Relaxed surfaces of Ti13W2O32 (C2)

Miller indices refer to the conventional cell with roughly a = 9.1 Å, b = 11.1 Å, c = 9.8 Å, beta = 90.1°. A slab's termination, or an adsorbate's site, needn't be the most stable one. Unless it was free, the lattice is the bulk crystal's, which may come from another functional.

A (101) slab (128 O, 52 Ti and 8 W atoms), relaxed in r2SCAN+rVV10 with the first 118 atoms held:
188
Lattice="11.0356 0 0 0 13.3675 0 0 0 31.9318" pbc="T T F"
O 3.487 6.262 12.296
O 8.957 6.35 12.28
O 0.585 12.778 12.26
O 8.94 12.924 12.302
O 3.384 12.968 12.283
Ti 9.043 1.658 12.423
O 0.672 6.183 12.436
O 6.156 6.196 12.421
O 6.171 12.864 12.419
W 4.698 4.746 12.452
Ti 9.27 8.238 12.564
Ti 4.577 11.515 12.584
Ti 10.095 4.918 12.654
Ti 3.752 8.196 12.674
Ti 3.525 1.409 12.815
O 0.654 3.57 12.819
O 0.639 10.238 12.817
O 6.19 10.251 12.802
W 10.215 11.687 12.786
O 3.422 3.51 12.936
O 9.005 10.172 12.941
O 8.902 3.466 12.955
O 6.103 3.656 12.978
O 3.439 10.084 12.958
O 7.579 1.452 13.928
O 2.135 8.096 13.929
O 7.631 8.129 13.944
O 2.164 1.581 13.974
O 4.853 1.31 14.12
O 10.264 1.382 14.064
O 4.861 7.967 14.101
O 10.394 8.01 14.086
Ti 6.437 0 14.292
Ti 1.804 3.342 14.277
Ti 7.334 3.33 14.31
Ti 0.987 6.684 14.292
Ti 6.515 6.684 14.292
Ti 1.804 10.026 14.308
Ti 7.334 10.037 14.275
O 4.861 5.4 14.483
O 10.394 5.357 14.499
O 10.264 11.986 14.521
O 4.853 12.057 14.465
O 7.631 5.239 14.641
O 2.164 11.786 14.611
O 2.135 5.272 14.656
O 7.579 11.916 14.657
O 9.005 3.195 15.643
O 3.439 3.284 15.627
O 6.103 9.711 15.607
O 3.422 9.858 15.649
O 8.902 9.902 15.63
W 10.215 1.68 15.799
O 0.639 3.13 15.768
O 6.19 3.117 15.783
O 0.654 9.798 15.766
Ti 3.525 11.959 15.77
Ti 3.752 5.172 15.911
Ti 10.095 8.449 15.931
Ti 4.577 1.852 16.001
Ti 9.27 5.129 16.021
O 0.672 7.184 16.149
W 4.698 8.621 16.133
O 6.171 0.503 16.166
O 6.156 7.172 16.164
Ti 9.043 11.71 16.162
O 3.384 0.4 16.302
O 8.94 0.443 16.283
O 0.585 0.59 16.325
O 8.957 7.018 16.305
O 3.487 7.106 16.288
O 7.653 5.03 17.276
O 2.113 5.063 17.291
O 2.061 11.753 17.275
O 7.682 11.883 17.321
O 4.876 4.944 17.433
O 10.378 4.901 17.448
O 4.747 11.683 17.411
O 10.371 11.612 17.467
Ti 7.322 0.276 17.624
Ti 0.997 3.618 17.639
Ti 6.505 3.618 17.639
Ti 1.816 6.971 17.622
Ti 0.92 10.301 17.639
Ti 1.816 0.264 17.657
Ti 7.322 6.96 17.655
O 4.876 2.291 17.846
O 10.378 2.334 17.83
O 10.371 8.991 17.812
O 4.747 8.919 17.868
O 2.113 2.173 17.988
O 7.653 2.205 18.003
O 7.682 8.72 17.958
O 2.061 8.849 18.004
O 3.487 0.129 18.99
O 8.957 0.217 18.974
O 0.585 6.645 18.954
O 3.384 6.835 18.977
O 8.94 6.792 18.996
O 0.672 0.051 19.13
O 6.156 0.064 19.115
O 6.171 6.732 19.113
Ti 9.043 8.893 19.117
W 4.698 11.982 19.146
Ti 9.27 2.106 19.258
Ti 4.577 5.383 19.278
Ti 10.095 12.154 19.348
Ti 3.752 2.063 19.368
O 0.639 4.105 19.511
O 6.19 4.118 19.496
W 10.215 5.555 19.48
Ti 3.525 8.644 19.509
O 0.654 10.805 19.513
O 9.005 4.04 19.635
O 3.422 10.745 19.63
O 8.902 10.701 19.649
O 3.439 3.952 19.652
O 6.103 10.891 19.672
O 10.478 7.506 7.27
O 9.178 2.857 8.797
O 9.121 9.413 8.765
W 10.331 7.895 8.911
O 0.639 9.243 9.145
O 0.692 2.615 9.216
Ti 10.387 1.46 9.41
O 8.989 6.544 9.429
O 0.593 0.034 9.512
Ti 9.104 4.512 9.517
O 8.756 12.992 9.489
O 0.646 6.706 9.604
Ti 9.079 11.079 9.557
O 7.576 4.695 10.401
O 7.544 11.053 10.504
O 2.117 4.6 10.6
O 2.033 11.246 10.571
O 10.366 4.427 10.813
O 4.851 4.455 10.776
O 4.956 11.037 10.824
O 10.323 11.033 10.806
Ti 1.185 3.132 10.924
Ti 1.055 9.711 10.853
Ti 1.736 13.012 10.874
Ti 1.764 6.388 10.999
Ti 7.518 13.024 11.016
Ti 7.517 6.427 11.1
Ti 6.143 9.673 11.079
O 7.704 1.438 11.186
O 2.345 1.627 11.191
O 10.419 1.77 11.222
O 2.2 8.269 11.219
O 7.629 8.267 11.162
O 4.921 8.371 11.227
O 10.384 8.445 11.228
O 4.866 1.857 20.704
O 10.439 1.93 20.704
O 7.718 2.032 20.713
O 4.902 8.531 20.71
O 7.863 8.675 20.741
O 2.186 8.864 20.746
O 2.111 2.034 20.77
Ti 1.999 3.874 20.831
Ti 0.625 0.628 20.853
Ti 7.282 3.913 20.933
Ti 2 10.645 20.916
Ti 6.703 7.17 21.008
Ti 6.572 0.59 21.079
O 4.849 5.875 21.119
Ti 7.254 10.656 21.058
O 4.805 12.636 21.126
O 10.473 12.632 21.108
O 10.369 5.847 21.156
O 7.635 5.702 21.331
O 7.551 12.423 21.361
O 2.026 12.616 21.428
O 2.058 5.606 21.531
O 6.164 3.595 22.328
Ti 3.586 5.789 22.415
O 6.111 10.268 22.419
O 3.239 10.677 22.443
Ti 3.562 12.59 22.375
O 3.472 3.757 22.503
Ti 4.869 8.841 22.521
O 6.21 7.687 22.716
O 6.156 1.058 22.787
W 4.814 2.406 23.021
O 3.66 7.444 23.135
O 3.603 0.889 23.166
O 4.96 2.796 24.662

A (001) slab (64 O, 26 Ti and 4 W atoms), relaxed in r2SCAN+rVV10 with the first 48 atoms held:
94
Lattice="7.1449 0 0 -1.3776 7.0109 0 0 0 33.6868" pbc="T T F"
O 6.301 2.381 12.186
O 1.296 0.361 12.272
O 4.04 3.865 12.288
O 2.085 5.78 12.313
Ti 5.719 3.816 13.097
Ti 2.174 4.09 13.137
Ti 3.126 0.663 13.178
O 2.754 2.301 13.987
O 0.498 3.85 13.962
O 5.663 5.67 14.002
O 4.646 0.369 14.088
O 5.301 3.086 14.789
O 3.04 4.725 14.774
O 0.983 6.582 14.809
O 0.247 1.221 14.945
W -0.759 6.471 15.394
Ti 0.06 2.932 15.605
Ti 2.933 6.405 15.591
Ti 3.616 2.915 15.657
O 1.726 3.155 16.442
O -0.548 4.823 16.406
O 4.622 6.624 16.441
O 3.705 1.232 16.46
O 1.163 0.38 17.248
O 6.312 2.313 17.235
O 4.061 3.926 17.227
O 2.027 5.824 17.27
Ti 2.786 0.607 18.044
Ti 6.39 0.652 18.066
Ti 2.137 4.151 18.066
Ti 5.739 4.197 18.087
O 4.745 0.409 18.896
O 2.729 2.307 18.904
O 0.474 3.937 18.862
O 5.65 5.834 18.883
O 0.19 1.236 19.69
O 5.304 3.175 19.671
O 3.035 4.747 19.689
O 0.96 6.656 19.725
Ti 0.079 2.935 20.54
Ti 3.635 2.939 20.474
Ti 2.933 6.424 20.527
W -0.698 6.546 20.737
O 4.648 6.571 21.186
O 3.793 1.252 21.342
O -0.471 4.815 21.322
O 1.748 3.154 21.357
O 6.332 2.418 22.043
O 1.802 5.792 7.447
O 1.112 0.606 7.45
O 6.047 2.249 7.492
O 4.041 4.163 7.481
Ti 2.689 0.39 8.259
Ti 6.541 0.75 8.253
Ti 5.642 3.996 8.322
Ti 2.313 4.254 8.254
O 0.483 3.816 8.936
O 4.728 0.292 9
O 2.807 2.295 8.971
O 5.725 5.804 9.048
O 0.135 1.24 9.899
O 5.252 3.193 9.9
O 2.961 4.741 9.891
O 0.931 6.67 9.901
Ti 3.505 2.875 10.615
Ti 2.903 6.492 10.649
Ti 0.056 2.984 10.678
W -0.804 6.498 10.9
O 4.598 6.549 11.401
O 3.772 1.222 11.482
O 1.731 3.096 11.496
O -0.475 4.787 11.482
O 1.3 0.442 22.13
O 2.087 5.83 22.148
O 4.102 3.896 22.169
Ti 3.063 0.624 23.004
Ti 2.341 4.181 22.999
Ti 5.79 3.799 23.055
O 4.749 0.415 23.826
O 2.812 2.304 23.842
O 0.598 3.794 23.845
O 5.779 5.75 23.766
O 3.065 4.785 24.573
O 1.047 6.716 24.633
O 5.401 3.207 24.794
W -0.888 6.395 25.324
Ti 2.934 6.66 25.317
Ti 3.555 2.82 25.44
O 0.392 1.266 25.478
Ti 0.348 3.169 25.532
O 4.617 6.281 26.157
O 3.93 1.275 26.254
O 1.952 3.281 26.318
O -0.181 5.009 26.262

A (001) slab (96 O, 39 Ti and 6 W atoms), relaxed in r2SCAN+rVV10 with the first 55 atoms held:
141
Lattice="7.1449 0 0 -1.3776 7.0109 0 0 0 43.5435" pbc="T T F"
O 1.726 3.155 16.442
O -0.548 4.823 16.406
O 4.622 6.624 16.441
O 3.705 1.232 16.46
O 1.163 0.38 17.248
O 6.312 2.313 17.235
O 4.061 3.926 17.227
O 2.027 5.824 17.27
Ti 2.786 0.607 18.044
Ti 6.39 0.652 18.066
Ti 2.137 4.151 18.066
Ti 5.739 4.197 18.087
O 4.745 0.409 18.896
O 2.729 2.307 18.904
O 0.474 3.937 18.862
O 5.65 5.834 18.883
O 0.19 1.236 19.69
O 5.304 3.175 19.671
O 3.035 4.747 19.689
O 0.96 6.656 19.725
Ti 0.079 2.935 20.54
Ti 3.635 2.939 20.474
Ti 2.933 6.424 20.527
W -0.698 6.546 20.737
O 4.648 6.571 21.186
O 3.793 1.252 21.342
O -0.471 4.815 21.322
O 1.748 3.154 21.357
O 6.332 2.418 22.043
O 1.326 0.399 22.129
O 4.071 3.902 22.144
O 2.116 5.817 22.169
Ti 3.157 0.701 23.035
Ti 5.75 3.853 22.953
Ti 2.204 4.127 22.994
O 2.785 2.339 23.844
O 0.529 3.888 23.819
O 4.677 0.406 23.945
O 5.694 5.707 23.859
O 5.332 3.123 24.646
O 3.071 4.762 24.631
O 1.014 6.62 24.666
O 0.278 1.259 24.802
W -0.729 6.509 25.25
Ti 2.964 6.443 25.448
Ti 0.091 2.969 25.461
Ti 3.646 2.952 25.514
O 3.736 1.269 26.317
O 1.756 3.193 26.299
O -0.517 4.86 26.263
O 4.653 6.661 26.298
O 1.194 0.417 27.105
O 6.343 2.351 27.092
O 4.092 3.964 27.083
O 2.057 5.861 27.126
O 1.11 0.632 7.429
O 1.807 5.817 7.43
O 6.038 2.267 7.468
O 4.033 4.176 7.463
Ti 2.69 0.406 8.241
Ti 6.548 0.77 8.233
Ti 2.323 4.281 8.25
Ti 5.633 3.991 8.304
O 0.476 3.841 8.914
O 4.721 0.323 8.993
O 2.794 2.319 8.971
O 5.716 5.826 9.023
O 0.131 1.26 9.874
O 5.242 3.208 9.883
O 2.963 4.769 9.884
O 0.929 6.679 9.873
Ti 3.496 2.88 10.617
Ti 0.089 3.014 10.647
Ti 2.892 6.533 10.635
W -0.823 6.492 10.858
O 4.587 6.567 11.387
O 3.75 1.235 11.493
O 1.734 3.129 11.491
O -0.488 4.794 11.46
O 6.321 2.406 12.149
O 1.301 0.349 12.219
O 4.032 3.872 12.3
O 2.078 5.794 12.307
Ti 5.721 3.786 13.089
Ti 3.072 0.659 13.205
Ti 2.206 4.158 13.151
O 2.746 2.298 13.994
O 0.505 3.852 13.962
O 5.663 5.666 13.997
O 4.625 0.37 14.083
O 5.301 3.073 14.789
O 3.047 4.734 14.78
O 0.977 6.583 14.807
O 0.245 1.217 14.94
W -0.776 6.467 15.392
Ti 0.068 2.938 15.593
Ti 2.927 6.432 15.596
Ti 3.618 2.918 15.656
Ti 2.819 0.646 27.894
Ti 6.443 0.695 27.922
Ti 2.163 4.189 27.93
Ti 5.769 4.204 27.954
O 4.78 0.448 28.735
O 0.508 3.959 28.734
O 5.694 5.865 28.748
O 2.768 2.341 28.753
O 0.211 1.273 29.547
O 5.337 3.215 29.542
O 3.071 4.789 29.538
O 0.984 6.683 29.568
Ti 3.658 2.948 30.339
Ti 2.969 6.478 30.338
Ti 0.134 2.959 30.434
W -0.68 6.53 30.568
O 4.676 6.589 31.028
O 3.81 1.276 31.172
O 1.8 3.184 31.202
O -0.423 4.842 31.207
O 1.326 0.463 31.949
O 6.378 2.452 31.956
O 4.137 3.922 32.03
O 2.129 5.865 31.989
Ti 3.06 0.641 32.85
Ti 5.811 3.836 32.937
Ti 2.383 4.236 32.857
O 5.801 5.792 33.628
O 4.766 0.455 33.676
O 2.837 2.333 33.691
O 0.636 3.845 33.717
O 3.108 4.818 34.426
O 1.072 6.746 34.467
O 5.434 3.243 34.676
W -0.875 6.437 35.19
Ti 2.952 6.704 35.163
O 0.432 1.303 35.345
Ti 3.579 2.847 35.289
Ti 0.383 3.217 35.396
O 4.636 6.319 36.016
O 3.942 1.302 36.11
O -0.145 5.061 36.125
O 1.988 3.326 36.178

A (101) slab (192 O, 78 Ti and 12 W atoms), relaxed in r2SCAN+rVV10 with the first 94 atoms held:
282
Lattice="11.0356 0 0 0 13.3675 0 0 0 38.6258" pbc="T T F"
Ti 4.577 1.852 16.001
Ti 9.27 5.129 16.021
O 0.672 7.184 16.149
W 4.698 8.621 16.133
O 6.171 0.503 16.166
O 6.156 7.172 16.164
Ti 9.043 11.71 16.162
O 3.384 0.4 16.302
O 8.94 0.443 16.283
O 0.585 0.59 16.325
O 8.957 7.018 16.305
O 3.487 7.106 16.288
O 7.653 5.03 17.276
O 2.113 5.063 17.291
O 2.061 11.753 17.275
O 7.682 11.883 17.321
O 4.876 4.944 17.433
O 10.378 4.901 17.448
O 4.747 11.683 17.411
O 10.371 11.612 17.467
Ti 7.322 0.276 17.624
Ti 0.997 3.618 17.639
Ti 6.505 3.618 17.639
Ti 1.816 6.971 17.622
Ti 0.92 10.301 17.639
Ti 1.816 0.264 17.657
Ti 7.322 6.96 17.655
O 4.876 2.291 17.846
O 10.378 2.334 17.83
O 10.371 8.991 17.812
O 4.747 8.919 17.868
O 2.113 2.173 17.988
O 7.653 2.205 18.003
O 7.682 8.72 17.958
O 2.061 8.849 18.004
O 3.487 0.129 18.99
O 8.957 0.217 18.974
O 0.585 6.645 18.954
O 3.384 6.835 18.977
O 8.94 6.792 18.996
O 0.672 0.051 19.13
O 6.156 0.064 19.115
O 6.171 6.732 19.113
Ti 9.043 8.893 19.117
W 4.698 11.982 19.146
Ti 9.27 2.106 19.258
Ti 4.577 5.383 19.278
Ti 10.095 12.154 19.348
Ti 3.752 2.063 19.368
O 0.639 4.105 19.511
O 6.19 4.118 19.496
W 10.215 5.555 19.48
Ti 3.525 8.644 19.509
O 0.654 10.805 19.513
O 9.005 4.04 19.635
O 3.422 10.745 19.63
O 8.902 10.701 19.649
O 3.439 3.952 19.652
O 6.103 10.891 19.672
O 2.135 1.964 20.623
O 7.631 1.996 20.638
O 7.579 8.687 20.622
O 2.164 8.816 20.668
O 4.861 1.835 20.795
O 10.394 1.878 20.78
O 4.853 8.546 20.814
O 10.264 8.617 20.758
Ti 0.987 0.551 20.986
Ti 6.515 0.551 20.986
Ti 1.804 3.893 21.002
Ti 7.334 3.905 20.969
Ti 6.437 7.235 20.986
Ti 1.804 10.577 20.971
Ti 7.334 10.565 21.004
O 4.853 5.925 21.159
O 10.264 5.853 21.215
O 4.861 12.635 21.177
O 10.394 12.592 21.193
O 2.164 5.654 21.305
O 2.135 12.507 21.35
O 7.631 12.474 21.335
O 7.579 5.783 21.351
O 6.103 3.579 22.301
O 3.422 3.726 22.343
O 8.902 3.769 22.324
O 9.005 10.431 22.337
O 3.439 10.519 22.321
O 0.654 3.666 22.46
Ti 3.525 5.827 22.464
W 10.215 8.915 22.493
O 0.639 10.365 22.462
O 6.19 10.352 22.477
Ti 10.095 2.317 22.625
Ti 3.752 12.407 22.605
O 10.481 7.507 7.239
O 9.12 2.799 8.843
O 9.2 9.444 8.757
W 10.347 7.898 8.879
O 0.704 9.251 9.103
O 0.602 2.546 9.184
O 9.029 6.559 9.423
O 8.91 13.029 9.45
O 0.584 0.019 9.528
Ti 10.219 1.353 9.497
Ti 9.121 4.474 9.509
O 0.665 6.723 9.567
Ti 9.164 11.121 9.554
O 7.6 4.709 10.366
O 7.6 11.077 10.463
O 2.069 4.597 10.576
O 2.046 11.256 10.614
O 4.863 4.335 10.655
Ti 1.079 3.102 10.806
O 10.378 4.404 10.809
Ti 1.088 9.71 10.786
O 5.021 10.999 10.796
O 10.381 11.038 10.829
Ti 1.698 13.05 10.872
Ti 1.723 6.355 10.991
Ti 7.664 6.43 11.106
Ti 7.583 13.015 11.083
O 7.739 1.431 11.162
O 2.239 1.627 11.196
O 2.237 8.254 11.211
O 7.72 8.31 11.184
O 5.014 8.386 11.229
O 10.461 8.48 11.216
Ti 6.292 9.684 11.189
O 10.39 1.774 11.252
O 3.462 13.048 12.095
O 3.519 6.242 12.156
W 4.709 4.744 12.289
O 8.994 6.326 12.285
O 0.572 12.859 12.333
O 8.952 12.893 12.308
O 6.213 6.142 12.354
Ti 4.545 11.576 12.428
O 6.205 12.875 12.356
Ti 8.971 1.672 12.528
O 0.637 6.199 12.462
Ti 9.334 8.333 12.545
Ti 3.781 8.211 12.55
Ti 10.244 4.783 12.731
Ti 3.392 1.455 12.824
O 3.442 3.457 12.875
O 8.873 3.48 12.948
O 0.676 3.581 12.855
O 3.439 10.079 12.921
O 0.647 10.264 12.865
O 6.209 10.251 12.888
W 10.361 11.63 12.855
O 6.093 3.623 12.969
O 9.003 10.186 12.958
O 7.565 1.452 13.894
O 2.14 8.089 13.916
O 7.609 8.129 13.926
O 2.115 1.55 13.981
O 4.835 1.311 14.101
O 10.245 1.382 14.066
O 4.856 7.96 14.1
O 10.408 8.005 14.1
Ti 1.845 3.397 14.317
Ti 7.267 3.391 14.297
Ti 0.999 6.741 14.297
Ti 6.453 6.705 14.262
Ti 1.884 10.023 14.314
Ti 6.376 13.356 14.277
Ti 7.381 10.017 14.364
O 4.846 12.081 14.431
O 10.401 5.347 14.517
O 4.873 5.405 14.486
O 7.618 5.244 14.638
O 2.149 5.278 14.632
O 2.188 11.795 14.592
O 10.273 12.007 14.563
O 7.575 11.919 14.666
O 3.432 3.284 15.61
O 6.114 9.719 15.649
O 3.437 9.872 15.647
O 8.914 9.896 15.641
O 9.019 3.195 15.652
Ti 3.558 11.973 15.75
W 10.208 1.685 15.81
O 0.652 3.13 15.759
O 6.172 3.116 15.795
O 0.678 9.794 15.763
Ti 3.787 5.19 15.889
Ti 10.119 8.432 15.946
Ti 4.602 9.104 22.68
Ti 9.305 12.347 22.737
O 0.654 1.053 22.831
W 4.691 2.484 22.816
O 6.17 1.039 22.866
Ti 9.076 5.563 22.876
O 6.196 7.743 22.863
O 8.95 0.885 23.016
O 3.501 0.974 22.974
O 3.397 7.641 22.985
O 8.955 7.664 22.979
O 0.596 7.818 22.976
O 2.057 5.618 23.96
O 7.706 5.741 24.034
O 2.101 12.293 23.988
O 7.666 12.258 23.994
O 4.755 5.529 24.063
O 10.391 12.132 24.139
O 4.883 12.189 24.109
O 10.364 5.455 24.195
Ti 1.749 0.778 24.328
Ti 7.363 0.772 24.309
Ti 0.858 4.18 24.349
Ti 1.863 7.52 24.262
Ti 7.401 7.514 24.311
Ti 6.517 10.796 24.329
Ti 0.935 10.831 24.364
O 10.353 2.858 24.525
O 4.89 9.532 24.526
O 10.374 9.577 24.526
O 7.633 2.619 24.645
O 4.727 2.787 24.56
O 2.048 2.717 24.731
O 2.091 9.407 24.7
O 7.657 9.448 24.71
O 0.575 0.546 25.657
O 3.355 0.689 25.678
O 0.691 7.286 25.738
O 3.485 7.35 25.668
O 8.957 7.458 25.705
O 6.194 0.588 25.771
O 8.96 0.712 25.751
Ti 8.909 2.714 25.802
W 4.844 5.907 25.771
O 6.165 7.273 25.76
Ti 4.726 12.754 25.894
Ti 3.453 2.497 26.098
Ti 3.816 9.203 26.08
Ti 9.299 9.325 26.076
Ti 10.063 5.96 26.197
O 6.155 11.338 26.164
O 3.434 4.644 26.317
O 0.687 4.662 26.269
O 6.09 4.678 26.293
O 3.477 11.21 26.341
O 0.695 11.395 26.271
W 10.227 12.793 26.337
O 8.98 4.488 26.531
O 9.037 11.294 26.47
O 4.872 2.395 27.374
O 7.757 2.542 27.43
Ti 0.775 7.852 27.437
O 4.943 9.056 27.41
O 2.202 9.226 27.441
O 10.532 9.151 27.397
O 7.755 9.282 27.415
O 2.221 2.738 27.464
Ti 2.065 4.521 27.543
Ti 2.146 11.106 27.52
Ti 7.241 11.182 27.635
Ti 6.597 1.067 27.82
Ti 7.215 4.487 27.754
O 4.863 6.498 27.797
O 10.539 6.538 27.83
Ti 6.606 7.826 27.839
O 4.86 13.133 27.817
O 7.564 6.281 28.012
O 7.587 12.939 28.049
O 10.381 13.201 27.97
O 2.082 6.459 28.163
O 2.082 12.828 28.259
Ti 4.701 2.816 29.129
O 6.101 4.15 29.098
Ti 3.647 6.416 29.072
O 6.183 10.813 29.058
Ti 3.604 13.062 29.117
O 3.392 4.507 29.176
O 3.511 10.977 29.203
O 6.12 1.623 29.442
O 6.221 8.286 29.523
W 4.829 9.638 29.746
O 3.602 1.37 29.783
O 3.682 8.092 29.869
O 4.963 10.029 31.387
